Relaxed point defects in AgInTe2 (I-42d)

Each is one defect in a periodic cell, named by the atoms that it adds and removes. Nearby atoms may have rearranged, and its site needn't be the most stable one. Unless it was free, the lattice is the bulk crystal's, which may come from another functional.

In in place of one Te atom (Ag12In13Te23, charge +3), relaxed in r2SCAN+rVV10:
48
Lattice="3.2383 -9.7148 -6.3782 3.2383 9.7148 -6.3782 9.7148 -3.2383 6.3782" pbc="T T T"
In 7.064 0.979 -10.48
Ag 6.515 -3.352 -9.53
In 9.829 -0.263 -9.355
Ag 6.169 3.474 -9.332
Te 4.717 -4.778 -7.968
Te 4.878 1.493 -7.983
Te 8.06 -1.781 -7.865
In 6.875 -5.973 -6.819
Ag 3.293 3.248 -6.424
In 6.465 6.43 -6.364
Ag 9.791 -3.345 -6.303
In 12.947 -0.003 -6.35
In 6.52 -0.047 -6.248
Te 11.29 -1.607 -4.778
Te 8.216 1.612 -4.809
Te 4.854 4.8 -4.779
Te 8.147 -4.855 -4.667
Te 14.571 -4.949 -4.676
Te 4.773 -1.575 -4.715
Ag 9.76 -6.567 -3.192
In 12.826 -3.305 -3.199
In 6.425 -3.192 -3.169
Ag 9.712 -0.011 -3.153
Ag 3.183 0.068 -3.154
In 6.581 3.215 -3.233
Te 11.361 -11.299 -1.602
Te 8.094 -8.093 -1.618
Te 4.879 -4.921 -1.585
Te 11.245 -4.911 -1.581
Te 8.061 -1.56 -1.594
Te 4.888 1.607 -1.625
Te 11.391 1.567 -1.637
Te 8.141 4.904 -1.62
Te 1.646 -1.552 -1.536
In 9.734 3.182 -0.084
Ag 12.656 6.254 -0.141
Ag 6.545 -6.483 -0.014
Ag 12.93 -6.355 0.036
In 9.66 -3.218 -0.007
Ag 6.497 0.039 0.005
Te 11.361 -8.037 1.55
Te 4.892 -1.601 1.549
Te 11.415 -1.635 1.503
Te 8.046 -4.837 1.605
Te 8.108 1.616 1.571
In 9.775 -0.046 3.085
In 9.718 -6.412 3.209
Ag 6.503 -3.182 3.185

In in place of one Te atom (Ag12In13Te23, charge -3), relaxed in r2SCAN+rVV10:
48
Lattice="3.2383 -9.7148 -6.3782 3.2383 9.7148 -6.3782 9.7148 -3.2383 6.3782" pbc="T T T"
Ag 6.602 -3.153 -9.555
Ag 6.182 3.343 -9.404
Te 4.961 -4.797 -8.056
Te 8.252 -1.638 -7.966
Te 4.791 1.579 -7.799
Ag 3.343 -3.282 -6.419
In 6.586 -0.1 -6.389
Ag 9.78 -3.253 -6.319
Ag 3.239 3.339 -6.279
In 6.171 -6.742 -6.177
Te 8.119 -4.923 -4.894
Te 14.58 -4.891 -4.781
Te 4.869 -1.635 -4.762
Te 11.384 -1.605 -4.772
Te 8.186 1.625 -4.82
Te 4.933 4.922 -4.797
In 4.137 -8.005 -4.739
In 6.189 -9.464 -3.552
In 6.536 -3.353 -3.257
Ag 9.642 -6.458 -3.159
In 12.974 -3.248 -3.162
Ag 9.783 0.038 -3.178
Ag 3.332 0.058 -3.164
In 6.519 3.225 -3.199
Te 8.077 -8.203 -1.693
Te 4.879 -4.997 -1.669
Te 8.101 -1.608 -1.664
Te 11.435 -11.384 -1.622
Te 11.336 -4.909 -1.581
Te 1.709 -1.546 -1.561
Te 4.894 1.685 -1.575
Te 11.393 1.657 -1.596
Te 8.151 4.873 -1.585
In 9.778 -9.689 -0.075
Ag 6.595 -6.555 -0.09
Ag 6.402 -0.093 -0.059
In 3.451 -3.201 -0.013
In 9.717 -3.212 -0.024
Ag 12.925 6.329 -0.043
In 9.671 3.162 0.057
Te 8.002 -4.799 1.515
Te 11.329 -8.001 1.573
Te 11.352 -1.608 1.606
Te 7.963 1.553 1.603
Te 4.911 -1.588 1.712
In 9.746 -6.328 3.151
Ag 6.52 -3.222 3.242
In 9.738 0.08 3.2

In in place of one Ag atom (Ag11In13Te24, charge +2), relaxed in r2SCAN+rVV10:
48
Lattice="3.2383 -9.7148 -6.3782 3.2383 9.7148 -6.3782 9.7148 -3.2383 6.3782" pbc="T T T"
Ag 6.519 -3.237 -9.554
Ag 6.425 3.259 -9.571
In 9.734 -0.088 -9.51
Te 4.838 -4.79 -7.984
Te 4.877 1.659 -7.961
Te 8.073 -1.663 -7.93
In 6.53 -6.422 -6.478
In 3.243 -9.713 -6.37
Ag 9.689 -3.276 -6.353
Ag 3.239 -3.204 -6.377
Ag 3.26 3.229 -6.367
In 6.462 0.003 -6.342
In 12.9 0.034 -6.308
In 6.534 6.416 -6.305
Te 4.863 -8.06 -4.767
Te 8.102 -4.88 -4.762
Te 14.566 -4.876 -4.766
Te 4.803 -1.613 -4.767
Te 11.263 -1.629 -4.788
Te 8.138 1.626 -4.797
Te 4.816 4.851 -4.773
Ag 9.711 -6.475 -3.182
In 6.471 -3.219 -3.193
Ag 3.237 0.026 -3.181
Ag 9.694 0.005 -3.19
In 6.485 3.22 -3.208
In 12.857 3.216 -3.243
Ag 9.698 6.432 -3.197
In 12.915 -3.156 -3.14
Te 11.319 -11.337 -1.626
Te 8.097 -8.074 -1.613
Te 4.843 -4.889 -1.625
Te 11.341 -4.894 -1.622
Te 1.635 -1.626 -1.61
Te 8.088 -1.579 -1.6
Te 4.876 1.57 -1.6
Te 11.344 1.55 -1.597
Te 8.068 4.895 -1.597
In 9.673 3.191 -0.089
Ag 6.464 -6.482 -0.028
In 9.713 -3.239 -0.046
Ag 6.511 0.02 0.007
Te 8.042 -4.842 1.549
Te 11.364 -8.058 1.584
Te 11.382 -1.65 1.559
Te 4.921 -1.603 1.594
Te 8.077 1.633 1.613
In 9.807 0.023 3.114

One Ag vacancy (Ag31In32Te64, charge -1), relaxed in r2SCAN+rVV10:
127
Lattice="0 -12.953 -12.7565 -12.953 0 -12.7565 12.953 0 -12.7565" pbc="T T T"
Te -1.617 -11.313 -33.522
Ag -3.223 -9.738 -31.916
Te -4.837 -11.334 -30.304
Te 1.65 -11.344 -30.305
Te -1.648 -8.104 -30.302
Ag -3.25 -12.95 -28.708
In 0.007 -9.72 -28.711
Te -8.131 -11.365 -27.111
Te -1.618 -11.363 -27.107
Te 4.87 -11.367 -27.105
Te -4.864 -8.074 -27.114
Te 1.614 -8.066 -27.1
Te -1.618 -4.886 -27.117
Ag -6.505 -12.948 -25.521
In -3.239 -9.712 -25.514
In 3.246 -9.716 -25.519
Ag 0.009 -6.453 -25.511
In -3.175 -3.205 -25.479
Te -11.444 -11.507 -24.11
Te -1.509 -1.449 -24.1
Te -4.893 -11.334 -23.921
Te 1.591 -11.329 -23.912
Te 8.075 -11.323 -23.909
Te -8.083 -8.106 -23.937
Te -1.587 -8.092 -23.918
Te 4.882 -8.094 -23.91
Te -4.872 -4.843 -23.929
Te 1.588 -4.819 -23.914
In -9.752 -12.903 -22.392
Ag -12.867 -9.839 -22.444
Ag -0.084 -3.122 -22.438
In -3.202 -0.051 -22.384
In -3.237 -12.946 -22.323
Ag -6.487 -9.708 -22.334
Ag -0.002 -9.709 -22.319
Ag 6.475 -9.723 -22.324
In -9.719 -6.492 -22.332
In -3.236 -6.462 -22.329
In 3.22 -6.458 -22.338
Te -11.355 -8.163 -20.771
Te -1.6 -4.794 -20.767
Te 1.619 -1.64 -20.768
Te -8.102 -11.311 -20.741
Te -1.614 -11.31 -20.715
Te 4.842 -11.303 -20.719
Te -4.851 -8.123 -20.733
Te 1.621 -8.116 -20.72
Te 8.101 -8.127 -20.728
Te -8.107 -4.833 -20.731
Te 4.854 -4.827 -20.727
Te -4.855 -1.643 -20.735
Ag -9.72 -9.717 -19.158
Ag -3.23 -3.239 -19.154
Ag 3.23 -3.213 -19.162
In 0.001 -0.002 -19.171
In -6.465 -12.942 -19.138
Ag -3.243 -9.72 -19.13
Ag 3.216 -9.726 -19.117
In -12.937 -6.494 -19.147
In -6.478 -6.48 -19.143
In -0.014 -6.462 -19.146
In 6.48 -6.476 -19.14
Ag -9.706 -3.231 -19.127
Te 1.646 -4.843 -17.551
Te -4.795 -11.36 -17.506
Te 1.639 -11.334 -17.501
Te -8.122 -8.108 -17.545
Te -1.654 -8.088 -17.534
Te 4.826 -8.09 -17.541
Te -11.302 -4.863 -17.534
Te 8.129 -4.856 -17.541
Te -4.837 -4.848 -17.547
Te -8.163 -1.59 -17.499
Te -1.651 -1.607 -17.546
Te 4.836 -1.616 -17.546
In -6.459 -9.719 -15.953
Ag 3.233 -6.465 -15.957
Ag 9.719 -6.479 -15.952
In -6.496 -3.237 -15.952
In -0.009 -3.234 -15.954
Ag 3.246 -0.001 -15.952
In -0.061 -9.746 -15.899
In 6.454 -9.733 -15.942
Ag -9.707 -6.485 -15.949
Ag -3.251 -6.47 -15.948
In -12.895 -3.207 -15.894
In 6.499 -3.217 -15.94
Ag -3.125 -12.865 -15.841
Ag -9.838 -0.083 -15.838
Te 1.616 -8.064 -14.368
Te 4.864 -4.877 -14.358
Te 1.617 -1.591 -14.351
Te 8.13 -1.585 -14.352
Te -4.846 -8.084 -14.337
Te -8.107 -4.875 -14.337
Te -1.617 -4.888 -14.346
Te -4.873 -1.588 -14.349
Te -1.429 -11.457 -14.171
Te -11.527 -1.496 -14.167
In -3.194 -9.78 -12.807
Ag -6.474 -6.478 -12.76
Ag -0.008 -6.5 -12.756
Ag 6.481 -6.474 -12.762
In -9.758 -3.176 -12.81
In -3.246 -3.237 -12.764
In 3.239 -3.242 -12.756
Ag 0.003 0.001 -12.758
Ag 6.506 -0.003 -12.761
In 3.174 -9.744 -12.729
Te -1.586 -8.134 -11.159
Te -4.882 -4.858 -11.153
Te 1.584 -4.859 -11.161
Te -8.073 -1.631 -11.157
Te -1.593 -1.621 -11.161
Te 4.889 -1.616 -11.164
In -3.218 -6.496 -9.584
Ag -6.474 -3.231 -9.568
Ag -0.005 -3.241 -9.565
Ag 6.477 -3.242 -9.573
In 3.234 -0.007 -9.564
Te -1.621 -4.838 -7.964
Te -4.842 -1.651 -7.963
Te 1.613 -1.647 -7.959
Ag -3.208 -3.224 -6.359
In 6.462 -0.013 -6.377
In 0.001 -0.001 -6.342
Te -1.64 -1.615 -4.74
